Relaxed crystal structures

DyB2C (P42/mbc), relaxed in r2SCAN:
{"group": "P4_2/mbc", "cell": {"a": 6.781, "c": 7.461}, "sites": [["Dy", "8g", 0.3092, 0.8092, 0.25], ["B", "8h", 0.0975, 0.5947, 0], ["B", "8h", 0.1514, 0.0344, 0], ["C", "8h", 0.9593, 0.1774, 0]]}

DyZrP2 (R-3m), relaxed in r2SCAN:
{"group": "R-3m", "cell": {"a": 3.846, "c": 19.052}, "sites": [["Dy", "3a", 0, 0, 0], ["Zr", "3b", 0, 0, 0.5], ["P", "6c", 0, 0, 0.2452]]}

DyAl2Si (Cmcm), relaxed in r2SCAN:
{"group": "Cmcm", "cell": {"a": 3.908, "b": 10.229, "c": 7.442}, "sites": [["Dy", "4c", 0, 0.4415, 0.25], ["Si", "4c", 0, 0.7305, 0.25], ["Al", "8f", 0, 0.1368, 0.0604]]}

DyTcB2 (Pnma), relaxed in r2SCAN:
{"group": "Pnma", "cell": {"a": 5.936, "b": 5.27, "c": 6.424}, "sites": [["Dy", "4c", 0.0136, 0.25, 0.6599], ["Tc", "4c", 0.1814, 0.25, 0.1857], ["B", "8d", 0.3705, 0.0776, 0.4629]]}

DyScP2 (R-3m), relaxed in r2SCAN:
{"group": "R-3m", "cell": {"a": 3.889, "c": 18.996}, "sites": [["Dy", "3a", 0, 0, 0], ["Sc", "3b", 0, 0, 0.5], ["P", "6c", 0, 0, 0.2451]]}

DyNi2Si (Pnma), relaxed in r2SCAN:
{"group": "Pnma", "cell": {"a": 7.016, "b": 6.293, "c": 5.405}, "sites": [["Dy", "4c", 0.0318, 0.25, 0.1529], ["Ni", "8d", 0.1692, 0.0573, 0.5886], ["Si", "4c", 0.3749, 0.25, 0.8471]]}

DyNi2Si (R-3m), relaxed in r2SCAN:
{"group": "R-3m", "cell": {"a": 3.945, "c": 14.006}, "sites": [["Dy", "3a", 0, 0, 0], ["Si", "3b", 0, 0, 0.5], ["Ni", "6c", 0, 0, 0.1994]]}
